Relaxed point defects in NaLiIn2Te4 (R-3m)

Each is one defect in a periodic cell, named by the atoms that it adds and removes. Nearby atoms may have rearranged, and its site needn't be the most stable one. Unless it was free, the lattice is the bulk crystal's, which may come from another functional.

In in place of one Te atom (In15Li7Na7Te27, charge -3), relaxed in r2SCAN+rVV10:
56
Lattice="-10.6104 3.6755 0 -2.1221 11.0266 0 -2.1221 -1.2252 -14.5118" pbc="T T T"
Na -8.497 2.441 -14.465
Na -4.264 2.44 -14.508
Na -10.572 6.172 -14.504
Na -12.786 9.828 -14.504
Na -8.491 9.809 -14.495
Te -12.659 4.958 -12.568
Te -6.365 1.248 -12.501
Te -8.506 4.885 -12.495
Te -4.291 4.851 -12.536
Te -10.676 8.673 -12.516
Te -12.75 12.273 -12.526
In -6.276 8.534 -12.164
In -12.756 7.356 -10.864
In -10.67 3.617 -10.836
In -6.397 3.731 -10.812
In -10.534 11.028 -10.799
In -6.305 11.014 -10.659
In -8.454 7.354 -10.644
In -4.264 7.339 -10.532
Te -8.504 2.423 -9.109
Te -4.216 2.415 -9.082
Te -10.613 6.148 -9.111
Te -12.747 9.75 -9.052
Te -6.416 5.877 -8.753
Te -8.571 9.871 -8.801
Te -4.045 9.898 -8.75
Li -6.368 8.571 -7.445
Li -6.389 1.302 -7.31
Li -2.152 1.259 -7.263
Li -8.57 4.845 -7.273
Li -4.182 4.906 -7.264
Li -10.598 8.532 -7.302
Li -12.646 12.219 -7.302
Te -10.629 11.06 -5.558
Te -6.368 3.661 -5.51
Te -2.097 3.694 -5.526
Te -10.614 3.757 -5.491
Te -8.463 7.4 -5.512
Te -4.251 7.387 -5.518
Te -6.344 11.021 -5.495
In -8.498 2.445 -3.764
In -4.265 2.431 -3.797
In -10.596 6.128 -3.757
In -6.373 6.143 -3.809
In -2.136 6.15 -3.81
In -8.514 9.818 -3.796
In -4.259 9.814 -3.755
Te -8.473 4.926 -2.051
Te -4.279 4.884 -2.112
Te -10.646 8.586 -2.084
Te -6.402 8.56 -2.066
Te -2.172 1.235 -2.045
Te -2.157 8.578 -2.033
Te -8.499 12.207 -2.049
Na -10.596 3.699 -0.032
Na -4.291 7.307 -0.035

In in place of one Na atom (In15Li7Na6Te28, charge +2), relaxed in r2SCAN+rVV10:
56
Lattice="-10.6104 3.6755 0 -2.1221 11.0266 0 -2.1221 -1.2252 -14.5118" pbc="T T T"
Na -10.583 6.183 -14.478
Na -12.646 9.763 -14.51
Na -8.598 9.797 -14.508
Te -12.871 12.369 -12.765
Te -12.737 4.934 -12.551
Te -8.461 4.946 -12.467
Te -4.232 4.891 -12.461
Te -6.376 8.603 -12.541
Te -6.413 1.201 -12.364
Te -10.591 8.669 -12.335
In -10.635 3.68 -10.886
In -4.293 7.364 -10.86
In -4.217 0.007 -10.777
In -6.372 3.674 -10.743
In -8.531 7.289 -10.69
In -12.769 7.416 -10.709
In -10.425 10.917 -10.472
Te -4.247 9.777 -9.154
Te -8.601 2.43 -9.119
Te -10.689 6.065 -9.065
Te -6.373 6.109 -9.065
Te -12.795 9.867 -9.068
Te -4.258 2.429 -9.03
Te -8.365 9.711 -8.906
Li -6.37 1.229 -7.259
Li -2.14 1.175 -7.283
Li -8.613 4.992 -7.288
Li -10.656 8.579 -7.303
Li -4.203 4.9 -7.21
Li -6.245 8.489 -7.227
Li -12.721 12.307 -7.231
Te -6.494 3.768 -5.609
Te -8.486 7.372 -5.453
Te -4.172 7.413 -5.451
Te -10.601 11.053 -5.487
Te -2.064 3.612 -5.445
Te -10.614 3.703 -5.363
Te -6.258 11.051 -5.397
In -4.438 2.563 -4.043
In -2.089 6.066 -3.805
In -6.332 6.19 -3.826
In -8.488 9.806 -3.774
In -8.52 2.447 -3.736
In -10.563 6.117 -3.655
In -4.225 9.798 -3.631
Te -4.272 4.813 -2.18
Te -10.626 8.591 -2.052
Te -8.447 12.277 -2.149
Te -8.484 4.876 -1.972
Te -6.401 8.533 -2.048
Te -2.122 8.543 -1.964
Te -1.99 1.112 -1.751
In -0.002 0.002 0.001
Na -6.263 3.683 -0.004
Na -2.215 3.718 -0.005
Na -4.279 7.295 -0.038

In in place of one Li atom (In15Li6Na7Te28, charge +2), loosely relaxed in r2SCAN+rVV10:
56
Lattice="-10.6104 3.6755 0 -2.1221 11.0266 0 -2.1221 -1.2252 -14.5118" pbc="T T T"
Na -10.555 6.108 -14.502
Na -8.557 9.721 -14.499
Te -8.37 4.953 -12.484
Te -12.782 12.31 -12.499
Te -6.34 1.165 -12.438
Te -12.718 4.929 -12.438
Te -4.213 4.908 -12.422
Te -10.578 8.589 -12.384
Te -6.346 8.595 -12.382
In -10.51 3.767 -10.915
In -10.731 11.076 -10.861
In -6.339 3.586 -10.82
In -12.737 7.343 -10.715
In -4.25 7.338 -10.734
In -8.484 7.365 -10.712
In -6.335 11.022 -10.719
Te -8.563 2.416 -9.126
Te -4.299 2.43 -9.017
Te -10.637 6.045 -9.043
Te -6.419 6.091 -8.99
Te -4.283 9.742 -8.956
Te -12.742 9.786 -9.027
Te -8.473 9.761 -8.933
Li -2.071 1.237 -7.264
Li -6.427 1.269 -7.277
Li -8.532 4.89 -7.254
In -6.361 8.572 -7.259
Li -12.688 12.241 -7.256
Li -4.191 4.849 -7.245
Li -10.642 8.582 -7.248
Te -8.438 7.412 -5.556
Te -4.256 7.395 -5.583
Te -6.31 3.701 -5.491
Te -10.576 3.755 -5.468
Te -10.59 11.046 -5.476
Te -6.307 11.066 -5.528
Te -2.039 3.711 -5.396
In -8.478 2.457 -3.79
In -6.39 6.132 -3.791
In -8.463 9.819 -3.785
In -4.246 9.784 -3.809
In -4.266 2.536 -3.704
In -2 6.07 -3.655
In -10.709 6.035 -3.605
Te -8.5 4.873 -2.08
Te -4.266 4.953 -2.079
Te -6.385 8.554 -2.135
Te -2.148 8.556 -2.13
Te -8.515 12.24 -2.094
Te -2.237 1.161 -2.039
Te -10.55 8.521 -2.022
Na -6.339 3.675 -0.002
Na -2.149 3.673 -0.012
Na -4.179 7.417 -0.023
Na -10.599 11.024 -0.004
Na -2.173 11.04 -0.023

One Li vacancy (In32Li15Na16Te64, charge -1), relaxed in r2SCAN+rVV10:
127
Lattice="-16.9766 0 0 -8.4883 -14.7022 0 -8.4883 4.9007 14.5118" pbc="T T T"
Na -23.346 -11.03 0.004
Na -19.103 -11.026 0.006
Na -14.852 -11.028 0
Na -10.606 -11.032 0.002
Na -12.733 -7.351 0
Na -16.98 -7.349 0.002
Na -14.86 -3.67 -0.001
Na -10.612 -3.675 0
Na -12.741 0.001 0.002
Na -8.488 0 0
Na -4.235 -0.001 -0.001
Na 0 0 0
Te -12.722 -12.25 2.066
Te -25.458 -12.241 2.095
Te -21.221 -12.25 2.072
Te -16.971 -12.246 2.079
Te -23.328 -8.568 2.072
Te -19.092 -8.572 2.081
Te -14.853 -8.574 2.083
Te -10.613 -8.569 2.067
Te -21.211 -4.903 2.066
Te -16.974 -4.894 2.067
Te -12.734 -4.907 2.065
Te -8.479 -4.895 2.067
Te -19.094 -1.226 2.093
Te -14.842 -1.224 2.097
Te -10.603 -1.213 2.069
Te -6.36 -1.214 2.069
In -25.469 -9.777 3.787
In -21.23 -9.81 3.77
In -16.981 -9.807 3.777
In -12.732 -9.811 3.766
In -23.353 -6.127 3.781
In -19.104 -6.124 3.77
In -14.861 -6.122 3.767
In -10.61 -6.124 3.775
In -21.258 -2.477 3.797
In -16.98 -2.459 3.774
In -12.71 -2.472 3.787
In -8.494 -2.46 3.776
In -19.103 1.22 3.768
In -14.858 1.223 3.773
In -10.621 1.221 3.768
In -6.364 1.221 3.766
Te -27.619 -11.054 5.489
Te -23.354 -11.055 5.491
Te -19.119 -11.046 5.485
Te -14.876 -11.049 5.488
Te -25.484 -7.398 5.47
Te -21.236 -7.377 5.488
Te -16.998 -7.37 5.486
Te -12.762 -7.376 5.485
Te -23.341 -3.682 5.473
Te -19.109 -3.7 5.491
Te -14.885 -3.699 5.491
Te -10.657 -3.679 5.472
Te -21.242 -0.007 5.486
Te -16.999 -0.02 5.49
Te -12.758 -0.004 5.489
Te -8.51 -0.015 5.484
Li -25.467 -12.249 7.254
Li -23.352 -8.579 7.257
Li -19.102 -8.575 7.261
Li -14.854 -8.575 7.26
Li -10.625 -8.586 7.254
Li -21.233 -4.893 7.252
Li -16.977 -4.9 7.257
Li -12.716 -4.904 7.259
Li -23.34 -1.22 7.261
Li -19.102 -1.225 7.253
Li -14.854 -1.226 7.254
Li -10.611 -1.215 7.26
Li -8.489 2.447 7.26
Li -12.734 2.451 7.258
Li -4.246 2.451 7.257
Te -25.446 -9.785 9.029
Te -21.198 -9.796 9.025
Te -16.957 -9.781 9.023
Te -12.715 -9.793 9.028
Te -23.297 -6.121 9.041
Te -19.069 -6.101 9.023
Te -14.844 -6.101 9.022
Te -10.613 -6.116 9.039
Te -21.193 -2.424 9.028
Te -16.957 -2.431 9.027
Te -12.72 -2.422 9.026
Te -8.47 -2.403 9.045
Te -19.08 1.248 9.027
Te -14.837 1.245 9.029
Te -10.602 1.254 9.023
Te -6.337 1.252 9.026
In -27.592 -11.022 10.748
In -23.335 -11.021 10.744
In -19.099 -11.022 10.742
In -14.855 -11.022 10.746
In -25.459 -7.34 10.735
In -21.244 -7.328 10.726
In -16.973 -7.342 10.738
In -12.695 -7.324 10.716
In -23.345 -3.677 10.739
In -19.095 -3.679 10.746
In -14.852 -3.676 10.744
In -10.603 -3.674 10.733
In -21.223 0.01 10.748
In -16.974 0.006 10.736
In -12.725 0.011 10.745
In -8.487 -0.024 10.726
Te -27.594 -8.585 12.444
Te -23.351 -8.588 12.443
Te -19.113 -8.575 12.417
Te -14.86 -8.576 12.42
Te -25.476 -4.906 12.447
Te -21.221 -4.894 12.448
Te -16.982 -4.907 12.446
Te -12.744 -4.899 12.446
Te -23.342 -1.231 12.446
Te -19.101 -1.227 12.429
Te -14.862 -1.227 12.431
Te -10.625 -1.231 12.44
Te -21.233 2.45 12.447
Te -16.984 2.446 12.432
Te -12.735 2.449 12.443
Te -8.5 2.439 12.42
Na -16.974 -2.452 14.51
Na -12.731 -2.451 14.509
Na -14.851 1.226 14.508
Na -10.609 1.228 14.509

One Na vacancy (In32Li16Na15Te64, charge -1), relaxed in r2SCAN+rVV10:
127
Lattice="-16.9766 0 0 -8.4883 -14.7022 0 -8.4883 4.9007 14.5118" pbc="T T T"
Na -14.856 -11.026 -0.001
Na -12.734 -7.35 0.001
Na -8.492 -7.352 0.002
Na -4.244 -7.351 -0.001
Na -10.612 -3.676 0
Na -6.367 -3.673 0.003
Na -14.882 -3.63 0
Na -8.489 0 -0.001
Te -16.972 -12.25 2.076
Te -25.457 -12.246 2.096
Te -21.213 -12.246 2.068
Te -12.729 -12.246 2.069
Te -23.33 -8.575 2.062
Te -19.092 -8.574 2.073
Te -14.851 -8.574 2.078
Te -10.611 -8.576 2.063
Te -21.206 -4.897 2.063
Te -16.972 -4.9 2.072
Te -12.731 -4.9 2.066
Te -8.481 -4.896 2.065
Te -19.081 -1.216 2.091
Te -14.846 -1.223 2.1
Te -10.604 -1.218 2.064
Te -6.357 -1.215 2.062
In -25.468 -9.841 3.746
In -21.183 -2.431 3.735
In -12.764 -2.437 3.749
In -21.229 -9.805 3.766
In -16.98 -9.806 3.765
In -12.73 -9.806 3.764
In -23.343 -6.13 3.757
In -19.105 -6.129 3.765
In -14.855 -6.126 3.764
In -10.615 -6.133 3.755
In -16.977 -2.452 3.776
In -8.489 -2.453 3.757
In -19.097 1.219 3.773
In -14.862 1.216 3.777
In -10.617 1.215 3.766
In -6.368 1.216 3.764
Te -23.352 -11.051 5.495
Te -27.621 -11.05 5.494
Te -19.116 -11.044 5.476
Te -14.876 -11.048 5.477
Te -25.487 -7.388 5.46
Te -21.246 -7.37 5.486
Te -16.998 -7.371 5.479
Te -12.751 -7.371 5.483
Te -23.361 -3.694 5.464
Te -19.123 -3.707 5.493
Te -14.88 -3.707 5.496
Te -10.641 -3.694 5.462
Te -21.253 -0.017 5.492
Te -17.001 -0.024 5.517
Te -12.746 -0.01 5.497
Te -8.511 -0.025 5.484
Li -25.466 -12.251 7.254
Li -23.347 -8.574 7.252
Li -19.101 -8.575 7.252
Li -14.851 -8.575 7.251
Li -10.608 -8.573 7.252
Li -21.227 -4.9 7.254
Li -16.977 -4.902 7.253
Li -12.726 -4.903 7.255
Li -8.489 -4.903 7.252
Li -19.103 -1.227 7.256
Li -14.853 -1.227 7.254
Li -10.609 -1.229 7.253
Li -6.369 -1.23 7.253
Li -12.733 2.449 7.252
Li -8.488 2.448 7.251
Li -4.245 2.449 7.253
Te -25.442 -9.778 9.022
Te -21.209 -9.793 9.007
Te -16.953 -9.779 8.988
Te -12.701 -9.786 9.013
Te -23.314 -6.109 9.043
Te -19.073 -6.095 9.01
Te -14.833 -6.095 9.014
Te -10.592 -6.107 9.045
Te -21.202 -2.431 9.023
Te -16.956 -2.432 9.026
Te -12.707 -2.431 9.022
Te -8.468 -2.418 9.044
Te -19.078 1.246 9.028
Te -14.837 1.243 9.029
Te -10.602 1.247 9.009
Te -6.334 1.247 9.012
In -27.586 -11.019 10.741
In -23.337 -11.017 10.741
In -19.094 -11.019 10.728
In -14.857 -11.023 10.728
In -16.978 -7.351 10.729
In -25.464 -7.349 10.75
In -23.339 -3.67 10.75
In -19.101 -3.675 10.741
In -14.849 -3.673 10.741
In -10.61 -3.672 10.749
In -21.223 0.002 10.741
In -16.974 0.003 10.741
In -12.725 0.003 10.74
In -21.19 -7.365 10.756
In -12.771 -7.371 10.77
In -8.487 0.035 10.757
Te -27.596 -8.588 12.442
Te -23.352 -8.584 12.442
Te -19.109 -8.578 12.403
Te -14.873 -8.589 12.408
Te -25.471 -4.905 12.441
Te -21.224 -4.901 12.442
Te -16.985 -4.903 12.431
Te -12.745 -4.904 12.441
Te -23.341 -1.228 12.442
Te -19.105 -1.229 12.43
Te -14.862 -1.229 12.433
Te -10.625 -1.229 12.441
Te -21.227 2.442 12.433
Te -16.983 2.448 12.431
Te -12.743 2.442 12.435
Te -8.494 2.442 12.401
Na -19.072 -6.172 14.509
Na -14.879 -6.172 14.505
Na -27.586 -6.129 14.506
Na -25.463 -2.449 14.507
Na -10.583 1.27 14.509
Na -21.274 4.9 14.508
Na -12.68 4.9 14.508
